Relaxed surfaces of InRhO4H2 (Pm)

Miller indices refer to the conventional cell with roughly a = 5.1 Å, b = 3.2 Å, c = 4.5 Å, beta = 89.7°. A slab's termination, or an adsorbate's site, needn't be the most stable one. Unless it was free, the lattice is the bulk crystal's, which may come from another functional.

A (100) slab (6 H, 3 In, 12 O and 3 Rh atoms), relaxed in r2SCAN+rVV10 with the first 8 atoms held:
24
Lattice="3.1937 0 0 0 4.4129 0 0 0 28.6015" pbc="T T F"
O 0 1.087 12.298
H 0 0.212 12.868
Rh 1.597 2.239 12.968
O 0 3.356 13.597
O 1.597 1.222 14.777
H 1.597 2.034 15.44
In 0 4.323 15.519
O 1.597 3.184 16.304
O 0 1.196 7.18
H 0 0.269 7.543
Rh 1.597 2.211 7.922
O 0 3.338 8.502
O 1.597 1.291 9.659
In 0 0.051 10.3
H 1.597 2.425 10.53
O 1.597 3.246 11.172
O 0 1.081 17.425
H 0 0.189 17.97
Rh 1.597 2.238 18.124
O 0 3.352 18.698
O 1.597 1.325 19.956
In 0 0.042 20.507
H 1.597 2.599 21.09
O 1.597 3.49 21.532

A (100) slab (6 H, 3 In, 12 O and 3 Rh atoms), relaxed in r2SCAN+rVV10 with the first 8 atoms held:
24
Lattice="3.1937 0 0 0 4.4129 0 0 0 28.5427" pbc="T T F"
O 1.597 1.222 12.298
H 1.597 2.034 12.961
In 0 4.323 13.039
O 1.597 3.184 13.824
O 0 1.089 14.946
H 0 0.214 15.516
Rh 1.597 2.24 15.616
O 0 3.358 16.245
O 1.597 0.876 7.018
H 1.597 1.769 7.456
In 0 4.329 8.045
O 1.597 3.041 8.59
O 0 1.028 9.854
Rh 1.597 2.148 10.427
H 0 4.219 10.55
O 0 3.307 11.082
O 1.597 1.194 17.372
H 1.597 2.011 18.038
In 0 4.351 18.217
O 1.597 3.122 18.888
O 0 1.059 20.024
Rh 1.597 2.184 20.612
H 0 4.123 20.984
O 0 3.199 21.355

A (101) slab (16 H, 8 In, 32 O and 8 Rh atoms), relaxed in r2SCAN+rVV10 with the first 24 atoms held:
64
Lattice="6.3875 0 0 0 6.764 0 0 0 27.7219" pbc="T T F"
O 1.597 4.371 11.664
O 4.791 4.371 11.664
In 0 5.709 12.016
In 3.194 5.709 12.016
Rh 1.597 2.398 12.117
Rh 4.791 2.398 12.117
O 1.597 0.363 12.527
O 4.791 0.363 12.527
O 0 2.65 13.375
O 3.194 2.65 13.375
H 1.597 0.39 13.575
H 4.791 0.39 13.575
H 0 4.03 13.861
H 3.194 4.03 13.861
O 0 5.032 14.153
O 3.194 5.032 14.153
O 1.597 0.485 15.009
O 4.791 0.485 15.009
In 0 1.823 15.361
In 3.194 1.823 15.361
Rh 1.597 5.275 15.463
Rh 4.791 5.275 15.463
O 1.597 3.241 15.872
O 4.791 3.241 15.872
H 0 5.464 6.803
O 0 6.182 7.445
O 3.194 5.941 7.568
O 1.628 1.547 8.285
O 4.759 1.547 8.285
In 3.194 2.819 8.722
Rh 1.661 6.305 8.683
Rh 4.727 6.305 8.683
In 0 2.682 8.849
O 1.571 4.25 9.118
O 4.817 4.25 9.118
O 0 6.552 10.022
O 3.194 6.55 10.023
H 1.579 4.291 10.154
H 4.808 4.291 10.154
H 0 0.757 10.378
H 3.194 1.122 10.511
O 3.194 2.139 10.827
O 0 2.143 10.88
O 3.194 5.54 16.717
O 0 5.537 16.755
H 1.621 3.257 16.884
H 4.766 3.257 16.884
H 0 0.182 17.241
H 3.194 0.22 17.211
O 0 1.185 17.521
O 3.194 1.191 17.501
O 1.642 3.389 18.435
O 4.745 3.389 18.435
In 0 4.624 18.693
In 3.194 4.774 18.652
Rh 1.555 1.436 18.857
Rh 4.833 1.436 18.857
O 1.552 6.13 19.372
O 4.836 6.13 19.372
O 0 1.734 20.043
O 3.194 1.555 20.117
H 1.521 6.239 20.337
H 4.866 6.239 20.337
H 3.194 2.361 20.648

A (11-1) slab (20 H, 10 In, 40 O and 10 Rh atoms), relaxed in r2SCAN+rVV10 with the first 26 atoms held:
80
Lattice="6.7665 0 0 1.0081 9.2486 0 0 0 25.8884" pbc="T T F"
O 4.603 4.076 10.936
O 1.724 8.701 10.936
Rh 6.276 0.871 11.789
Rh 3.397 5.495 11.789
H 4.878 3.037 11.929
H 1.999 7.662 11.929
O 5.017 2.289 12.643
O 2.138 6.913 12.643
O 6.985 4.488 12.752
O 4.105 9.112 12.752
In 2.803 2.035 12.886
H 1.25 4.355 12.878
In 6.691 6.659 12.886
H 5.138 8.98 12.878
O 2.655 4.133 13.091
O 6.542 8.757 13.091
O 0.716 1.658 13.246
O 4.603 6.282 13.246
Rh 6.276 3.077 14.099
Rh 3.397 7.701 14.099
H 0.991 0.619 14.238
H 4.878 5.243 14.238
O 5.017 4.495 14.953
O 2.138 9.119 14.953
O 3.097 2.069 15.061
O 6.985 6.693 15.061
H 2.43 2.707 7.248
H 5.983 7.827 7.295
O 3.122 8.337 7.483
H 1.856 8.971 7.699
O 6.719 0.15 8.019
Rh 3.378 0.4 8.022
O 2.177 2.199 8.032
H 5.035 4.54 8.126
O 4.018 4.603 8.074
O 5.534 7.899 8.151
H 0.712 5.759 8.286
O 1.207 6.613 8.264
In 6.695 2.177 8.359
O 6.568 4.213 8.418
In 3.282 6.492 8.479
O 4.588 1.867 8.722
Rh 7.103 8.068 9.424
Rh 3.392 3.28 9.518
H 4.871 0.945 9.782
O 2.206 4.723 10.333
O 5.009 0.16 10.441
O 4.01 6.904 10.41
O 0.259 2.26 10.488
In 6.799 4.447 10.504
H 1.298 2.119 10.621
H 5.389 6.694 10.564
In 3.775 9.019 10.571
O 6.433 6.592 10.717
O 2.671 1.902 10.8
H 4.111 1.991 15.2
H 1.257 6.545 15.163
In 6.755 8.886 15.23
In 2.749 4.218 15.271
O 5.621 1.735 15.439
O 2.633 6.342 15.358
O 4.617 8.431 15.399
O 0.656 3.841 15.631
H 4.725 7.292 16.319
Rh 6.234 5.344 16.438
Rh 2.636 0.489 16.513
O 4.914 6.721 17.143
In 6.431 2.253 17.346
O 3.007 4.448 17.43
O 4.209 0.567 17.535
In 2.681 6.534 17.482
O 1.731 1.948 17.618
H 2.252 2.776 17.646
H 3.993 4.266 17.638
O 5.537 4.045 17.709
O 7.304 6.559 17.691
Rh 6.212 8.236 17.8
O 2.889 8.521 17.801
H 0.637 0.042 18.33
O 6.472 0.41 18.428

A (011) slab (8 H, 4 In, 16 O and 4 Rh atoms), relaxed in r2SCAN+rVV10 with the first 16 atoms held:
32
Lattice="5.1279 0 0 -0.0017 5.4474 0 0 0 23.3586" pbc="T T F"
O 4.367 1.821 9.799
O 3.186 4.603 9.757
H 5.03 1.164 10.275
In 5.108 3.821 10.324
Rh 2.558 0.998 10.396
H 2.457 3.576 10.501
O 0.766 0.233 10.949
O 1.888 2.867 11.014
O 3.187 1.029 12.345
O 4.367 3.694 12.387
In 5.11 0.246 12.911
H 5.03 3.036 12.863
Rh 2.558 2.87 12.983
H 2.459 0.001 13.088
O 0.766 2.105 13.536
O 1.888 4.739 13.601
O 3.363 2.797 7.227
O 4.376 5.422 7.174
H 5.045 4.752 7.493
H 2.762 2.098 7.63
In 0.053 1.809 7.818
Rh 2.646 4.576 7.882
O 0.854 3.705 8.344
O 1.923 0.962 8.407
O 3.202 2.938 14.934
O 4.283 0.195 14.962
In 5.112 2.094 15.479
Rh 2.495 4.778 15.472
H 2.388 1.793 15.746
H 0.093 4.601 15.809
O 1.79 1.095 16.15
O 0.753 3.936 16.162
